Relaxed crystal structures

TlCrS2 (R3m), relaxed in r2SCAN:
{"group": "R3m", "cell": {"a": 3.598, "c": 22.183}, "sites": [["Cr", "3a", 0, 0, 0], ["S", "3a", 0, 0, 0.3906], ["S", "3a", 0, 0, 0.6087], ["Tl", "3a", 0, 0, 0.833]]}

NiCr2S4 (C2/m), relaxed in r2SCAN:
{"group": "I2/m", "cell": {"a": 5.988, "b": 3.443, "c": 11.081, "beta": 90.67}, "sites": [["Ni", "2a", 0, 0, 0], ["Cr", "4i", -0.0125, 0, 0.2628], ["S", "4i", 0.3417, 0, 0.3682], ["S", "4i", 0.3227, 0, 0.8739]]}

Cr2VS4 (C2/m), relaxed in r2SCAN:
{"group": "I2/m", "cell": {"a": 5.982, "b": 3.49, "c": 11.307, "beta": 90.81}, "sites": [["V", "2a", 0, 0, 0], ["Cr", "4i", -0.0185, 0, 0.2575], ["S", "4i", 0.3417, 0, 0.3642], ["S", "4i", 0.3328, 0, 0.8739]]}

Cr3ZrS6 (C2/m), relaxed in r2SCAN:
{"group": "C2/m", "cell": {"a": 6.072, "b": 10.228, "c": 6.088, "beta": 95.63}, "sites": [["Zr", "2a", 0, 0, 0], ["Cr", "4g", 0, 0.3372, 0], ["Cr", "2c", 0, 0, 0.5], ["S", "4i", 0.3685, 0, 0.2355], ["S", "8j", -0.1563, 0.1732, 0.2412]]}

CrAsS (Pmn21), relaxed in r2SCAN:
{"group": "Pmn2_1", "cell": {"a": 3.685, "b": 5.989, "c": 4.863}, "sites": [["Cr", "2a", 0, 0.2382, 0], ["As", "2a", 0, 0.6312, 0.1867], ["S", "2a", 0, 0.8665, 0.8119]]}

Cr3S8 (R-3), relaxed in r2SCAN:
{"group": "R-3", "cell": {"a": 8.058, "c": 10.273}, "sites": [["Cr", "9e", 0.5, 0, 0], ["S", "6c", 0, 0, 0.3758], ["S", "18f", 0.2423, -0.025, -0.1351]]}

Cr3AsS7 (R3), relaxed in r2SCAN:
{"group": "R3", "cell": {"a": 8.289, "c": 9.984}, "sites": [["Cr", "9b", 0.4969, -0.0059, 0], ["S", "3a", 0, 0, 0.3876], ["As", "3a", 0, 0, 0.6144], ["S", "9b", 0.2421, -0.0289, -0.1347], ["S", "9b", -0.2406, 0.0279, 0.1329]]}

CrSeS (C2/m), relaxed in r2SCAN:
{"group": "C2/m", "cell": {"a": 13.695, "b": 3.587, "c": 4.853, "beta": 98.3}, "sites": [["Cr", "4i", 0.3194, 0, 0.7861], ["S", "4i", 0.3015, 0, 0.2748], ["Se", "4i", 0.9488, 0, 0.7831]]}
